Relaxed structures from a DFT study of HBr adsorbed on bare monoclinic HfO2(-111)

They can include metastable forms and reference structures, such as a clean host or a free molecule. Learned potentials proposed many of the starting structures, and made any amorphous part.

A slab (BrHHf36O72), relaxed in r2SCAN+rVV10 with the first 36 atoms held:
110
Lattice="11.8704 0 0 -4.9449 11.0328 0 0 0 26" pbc="T T F"
O 7.925 3.174 5
O 2.319 6.852 5
O -3.286 10.529 5
O 10.59 0.415 5.448
O 4.985 4.093 5.448
O -0.62 7.771 5.448
O 4.385 0.5 5.553
O -1.22 4.177 5.553
O 5.045 7.855 5.553
O 8.164 0.628 5.949
Hf 9.442 2.306 5.904
O 2.559 4.306 5.949
Hf 3.837 5.984 5.904
O -3.046 7.983 5.949
Hf -1.768 9.662 5.904
O 1.771 1.988 6.135
O 8.036 5.665 6.135
O 2.431 9.343 6.135
Hf 3.791 2.556 6.16
Hf -1.815 6.234 6.16
Hf 4.451 9.911 6.16
Hf 6.25 0.095 6.445
Hf 0.579 0.316 6.425
Hf 0.645 3.773 6.445
Hf 6.844 3.994 6.425
Hf 6.91 7.45 6.445
Hf 1.239 7.671 6.425
O 5.826 2.099 6.943
O 0.221 5.776 6.943
O 6.486 9.454 6.943
O -0.571 2.208 7.154
O 5.695 5.886 7.154
O 0.089 9.564 7.154
O 8.513 3.061 7.492
O 2.908 6.738 7.492
O -2.697 10.416 7.492
O 3.74 2.896 8.129
O -1.871 6.584 8.133
O 4.397 10.263 8.119
O 6.628 0.185 8.493
O 1.04 3.85 8.496
O 7.302 7.535 8.498
O 0.228 0.262 8.738
O 6.501 3.955 8.729
O 0.884 7.623 8.73
Hf 5.485 2.026 9.027
Hf -0.116 5.697 9.014
Hf 6.156 9.378 9.038
O 4.209 0.433 9.214
O -1.388 4.105 9.159
O 4.872 7.784 9.165
Hf -0.28 2.233 9.282
Hf 5.977 5.926 9.272
Hf 0.372 9.604 9.278
Hf 8.548 3.558 9.491
Hf 2.934 7.229 9.492
Hf -2.681 10.868 9.524
O 9.655 1.672 9.605
O 4.039 5.353 9.585
O -1.555 9.02 9.59
Hf 8.366 0.081 9.72
Hf 2.767 3.758 9.735
Hf -2.851 7.457 9.765
O 2.404 9.201 10.046
O 1.79 1.816 10.063
O 8.032 5.536 10.069
O 7.227 1.936 10.26
O 1.618 5.607 10.268
O -3.995 9.274 10.288
O 4.536 2.909 10.631
O -1.096 6.523 10.627
O 5.099 10.181 10.61
O -0.208 2.808 11.26
O 6.017 6.443 11.277
O 0.407 10.119 11.295
O 8.856 3.579 11.594
O 3.239 7.258 11.603
O -2.325 10.852 11.697
O 8.024 0.03 11.824
O 2.443 3.702 11.818
O -3.122 7.431 11.879
O 0.133 0.17 12.258
Hf 1.428 1.777 12.346
Hf 7.643 2.044 12.299
Hf 7.686 5.508 12.347
Hf 2.042 5.69 12.313
Hf 2.056 9.16 12.354
Hf -3.651 9.416 12.464
Hf 4.487 3.296 12.588
O 6.521 3.835 12.623
Hf -1.072 6.783 12.576
O 0.908 7.456 12.627
Hf 5.095 10.611 12.562
O 5.736 1.53 12.824
O 6.317 8.886 12.809
Hf -1.176 3.445 12.859
O 0.143 5.119 12.862
Hf 5.072 7.192 12.861
Hf -0.472 10.969 12.873
O 9.489 1.619 13.201
O 3.896 5.31 13.215
O 3.324 1.777 13.271
O -2.314 5.323 13.315
O -1.542 8.772 13.329
O 3.906 9.055 13.315
O 0.322 2.543 13.763
O 6.611 6.34 13.762
O 0.978 9.995 13.786
H -1.557 8.886 14.292
Br -3.294 10.465 14.939

A slab (BrHHf36O72), relaxed in r2SCAN+rVV10 with the first 36 atoms held:
110
Lattice="11.8704 0 0 -4.9449 11.0328 0 0 0 26" pbc="T T F"
O 7.925 3.174 5
O 2.319 6.852 5
O -3.286 10.529 5
O 10.59 0.415 5.448
O 4.985 4.093 5.448
O -0.62 7.771 5.448
O 4.385 0.5 5.553
O -1.22 4.177 5.553
O 5.045 7.855 5.553
O 8.164 0.628 5.949
Hf 9.442 2.306 5.904
O 2.559 4.306 5.949
Hf 3.837 5.984 5.904
O -3.046 7.983 5.949
Hf -1.768 9.662 5.904
O 1.771 1.988 6.135
O 8.036 5.665 6.135
O 2.431 9.343 6.135
Hf 3.791 2.556 6.16
Hf -1.815 6.234 6.16
Hf 4.451 9.911 6.16
Hf 6.25 0.095 6.445
Hf 0.579 0.316 6.425
Hf 0.645 3.773 6.445
Hf 6.844 3.994 6.425
Hf 6.91 7.45 6.445
Hf 1.239 7.671 6.425
O 5.826 2.099 6.943
O 0.221 5.776 6.943
O 6.486 9.454 6.943
O -0.571 2.208 7.154
O 5.695 5.886 7.154
O 0.089 9.564 7.154
O 8.513 3.061 7.492
O 2.908 6.738 7.492
O -2.697 10.416 7.492
O 3.737 2.893 8.129
O -1.872 6.58 8.134
O 4.401 10.265 8.121
O 6.635 0.187 8.495
O 1.035 3.853 8.498
O 7.303 7.533 8.498
O 0.229 0.27 8.735
O 6.494 3.945 8.727
O 0.886 7.625 8.736
Hf 5.484 2.021 9.031
Hf -0.123 5.71 9.026
Hf 6.162 9.375 9.038
O 4.21 0.43 9.199
O -1.391 4.106 9.183
O 4.876 7.785 9.168
Hf -0.291 2.244 9.28
Hf 5.983 5.925 9.271
Hf 0.375 9.608 9.291
Hf 8.535 3.548 9.488
Hf 2.936 7.228 9.497
Hf -2.678 10.857 9.495
O 9.654 1.675 9.603
O 4.042 5.353 9.573
O -1.557 9.024 9.581
Hf 8.37 0.077 9.728
Hf 2.776 3.776 9.727
Hf -2.851 7.451 9.77
O 2.42 9.203 10.043
O 1.777 1.824 10.052
O 8.028 5.519 10.052
O 7.225 1.932 10.277
O 1.618 5.603 10.271
O -3.98 9.279 10.282
O 4.525 2.896 10.632
O -1.097 6.548 10.641
O 5.123 10.189 10.611
O -0.204 2.798 11.293
O 6.005 6.428 11.272
O 0.428 10.128 11.296
O 8.867 3.571 11.603
O 3.239 7.247 11.605
O -2.364 10.939 11.636
O 8.056 0.025 11.836
O 2.431 3.678 11.812
O -3.196 7.382 11.861
Hf 1.517 1.716 12.213
O 0.148 0.198 12.314
Hf 7.613 2.009 12.329
Hf 7.669 5.508 12.348
Hf 2.021 5.674 12.323
Hf 2.077 9.145 12.347
Hf -3.568 9.395 12.458
Hf 4.495 3.254 12.596
O 6.513 3.814 12.587
Hf -1.105 6.895 12.599
O 0.912 7.448 12.616
Hf 5.135 10.588 12.563
Hf -1.258 3.508 12.801
O 6.353 8.87 12.802
O 5.732 1.497 12.882
O 0.129 5.099 12.885
Hf 5.074 7.19 12.858
Hf -0.518 10.817 12.928
O -1.547 8.871 13.032
O 9.509 1.655 13.233
O 3.883 5.282 13.208
O 3.308 1.732 13.259
O -2.327 5.34 13.301
O 3.932 9.041 13.31
O 0.354 2.545 13.843
O 6.59 6.31 13.768
O 1.027 9.959 13.79
H 0.284 1.896 14.555
Br -3.264 10.491 14.925

A slab (BrHHf36O72), relaxed in r2SCAN+rVV10 with the first 36 atoms held:
110
Lattice="11.8704 0 0 -4.9449 11.0328 0 0 0 26" pbc="T T F"
O 7.925 3.174 5
O 2.319 6.852 5
O -3.286 10.529 5
O 10.59 0.415 5.448
O 4.985 4.093 5.448
O -0.62 7.771 5.448
O 4.385 0.5 5.553
O -1.22 4.177 5.553
O 5.045 7.855 5.553
O 8.164 0.628 5.949
Hf 9.442 2.306 5.904
O 2.559 4.306 5.949
Hf 3.837 5.984 5.904
O -3.046 7.983 5.949
Hf -1.768 9.662 5.904
O 1.771 1.988 6.135
O 8.036 5.665 6.135
O 2.431 9.343 6.135
Hf 3.791 2.556 6.16
Hf -1.815 6.234 6.16
Hf 4.451 9.911 6.16
Hf 6.25 0.095 6.445
Hf 0.579 0.316 6.425
Hf 0.645 3.773 6.445
Hf 6.844 3.994 6.425
Hf 6.91 7.45 6.445
Hf 1.239 7.671 6.425
O 5.826 2.099 6.943
O 0.221 5.776 6.943
O 6.486 9.454 6.943
O -0.571 2.208 7.154
O 5.695 5.886 7.154
O 0.089 9.564 7.154
O 8.513 3.061 7.492
O 2.908 6.738 7.492
O -2.697 10.416 7.492
O 3.737 2.893 8.131
O -1.866 6.574 8.13
O 4.397 10.253 8.133
O 6.64 0.182 8.498
O 1.033 3.86 8.496
O 7.295 7.538 8.496
O 0.225 0.264 8.735
O 6.49 3.939 8.734
O 0.887 7.619 8.734
Hf 5.488 2.022 9.032
Hf -0.118 5.701 9.032
Hf 6.141 9.383 9.04
O 4.215 0.431 9.194
O -1.394 4.11 9.184
O 4.873 7.784 9.194
Hf -0.288 2.241 9.273
Hf 5.979 5.918 9.27
Hf 0.376 9.597 9.274
Hf 8.539 3.542 9.497
Hf 2.933 7.217 9.5
Hf -2.67 10.894 9.499
O 9.646 1.673 9.588
O 4.037 5.348 9.577
O -1.563 9.025 9.579
Hf 2.767 3.756 9.741
Hf -2.839 7.433 9.737
Hf 8.38 0.072 9.755
O 1.761 1.839 10.043
O 8.026 5.52 10.034
O 2.421 9.194 10.047
O 7.222 1.916 10.28
O 1.614 5.595 10.279
O -3.985 9.273 10.27
O 4.515 2.882 10.646
O -1.091 6.555 10.647
O 5.166 10.227 10.656
O -0.248 2.759 11.273
O 6.007 6.397 11.278
O 0.404 10.083 11.283
O 8.817 3.588 11.614
O 3.218 7.246 11.617
O -2.374 10.927 11.618
O 2.428 3.683 11.833
O -3.18 7.36 11.827
O 8.037 0.004 11.852
Hf 1.409 1.787 12.334
Hf 7.604 2.017 12.325
Hf 7.673 5.468 12.345
Hf 2.002 5.685 12.33
Hf 2.07 9.141 12.349
Hf -3.605 9.363 12.318
O 0.212 0.121 12.543
Hf 4.46 3.224 12.615
O 6.478 3.797 12.637
Hf -1.143 6.905 12.615
O 0.875 7.473 12.626
Hf 5.121 10.581 12.655
O 5.692 1.479 12.84
O 6.358 8.83 12.831
Hf -1.195 3.481 12.86
O 0.096 5.157 12.861
Hf 5.073 7.152 12.862
Hf -0.529 10.831 12.87
O 9.465 1.64 13.207
O 3.865 5.283 13.227
O -1.74 8.957 13.223
O 3.261 1.687 13.328
O -2.339 5.368 13.326
O 3.924 9.018 13.338
O 0.301 2.567 13.774
O 6.589 6.285 13.775
O 0.986 9.955 13.777
Br 5.889 10.938 15.582
H 5.429 9.675 16.054

A slab (BrHHf36O72), relaxed in r2SCAN+rVV10 with the first 36 atoms held:
110
Lattice="11.8704 0 0 -4.9449 11.0328 0 0 0 26" pbc="T T F"
O 7.925 3.174 5
O 2.319 6.852 5
O -3.286 10.529 5
O 10.59 0.415 5.448
O 4.985 4.093 5.448
O -0.62 7.771 5.448
O 4.385 0.5 5.553
O -1.22 4.177 5.553
O 5.045 7.855 5.553
O 8.164 0.628 5.949
Hf 9.442 2.306 5.904
O 2.559 4.306 5.949
Hf 3.837 5.984 5.904
O -3.046 7.983 5.949
Hf -1.768 9.662 5.904
O 1.771 1.988 6.135
O 8.036 5.665 6.135
O 2.431 9.343 6.135
Hf 3.791 2.556 6.16
Hf -1.815 6.234 6.16
Hf 4.451 9.911 6.16
Hf 6.25 0.095 6.445
Hf 0.579 0.316 6.425
Hf 0.645 3.773 6.445
Hf 6.844 3.994 6.425
Hf 6.91 7.45 6.445
Hf 1.239 7.671 6.425
O 5.826 2.099 6.943
O 0.221 5.776 6.943
O 6.486 9.454 6.943
O -0.571 2.208 7.154
O 5.695 5.886 7.154
O 0.089 9.564 7.154
O 8.513 3.061 7.492
O 2.908 6.738 7.492
O -2.697 10.416 7.492
O 3.737 2.889 8.128
O -1.87 6.588 8.131
O 4.403 10.258 8.123
O 6.633 0.18 8.493
O 1.028 3.862 8.49
O 7.305 7.542 8.504
O 0.219 0.26 8.731
O 6.495 3.943 8.734
O 0.885 7.618 8.734
Hf 5.486 2.019 9.027
Hf -0.126 5.704 9.021
Hf 6.163 9.379 9.043
O 4.216 0.43 9.212
O -1.399 4.106 9.174
O 4.878 7.779 9.165
Hf -0.294 2.238 9.261
Hf 5.984 5.923 9.271
Hf 0.373 9.597 9.282
Hf 8.537 3.544 9.501
Hf 2.944 7.215 9.491
Hf -2.676 10.887 9.518
O 9.646 1.667 9.599
O 4.044 5.344 9.579
O -1.558 9.035 9.594
Hf 8.369 0.072 9.726
Hf 2.763 3.757 9.727
Hf -2.846 7.458 9.769
O 1.746 1.841 10.021
O 8.036 5.521 10.049
O 2.425 9.187 10.034
O 7.211 1.918 10.279
O 1.62 5.591 10.272
O -3.965 9.3 10.296
O 4.525 2.897 10.633
O -1.099 6.545 10.63
O 5.109 10.173 10.62
O -0.249 2.793 11.263
O 6.02 6.432 11.27
O 0.434 10.07 11.299
O 8.812 3.558 11.621
O 3.252 7.243 11.606
O -2.332 11.029 11.697
O 8.023 0.008 11.824
O 2.45 3.656 11.815
O -3.198 7.38 11.857
O 0.13 0.162 12.275
Hf 1.334 1.788 12.285
Hf 7.582 1.996 12.325
Hf 7.704 5.497 12.338
Hf 2.026 5.669 12.315
Hf 2.116 9.105 12.314
Hf -3.557 9.415 12.443
Hf 4.518 3.307 12.579
O 6.485 3.818 12.6
Hf -1.097 6.867 12.586
O 0.927 7.438 12.61
Hf 5.116 10.597 12.576
O 5.619 1.498 12.848
O 6.381 8.877 12.849
Hf -1.212 3.478 12.867
O 0.134 5.117 12.856
Hf 5.113 7.194 12.863
Hf -0.488 10.711 12.935
O -1.527 8.846 12.994
O 9.45 1.607 13.211
O 3.903 5.278 13.203
O -2.321 5.34 13.315
O 3.948 9.032 13.309
O 3.206 1.89 13.562
O 0.287 2.546 13.757
O 6.608 6.29 13.765
O 1.068 9.922 13.786
H 2.909 1.846 14.481
Br -3.089 10.481 14.923
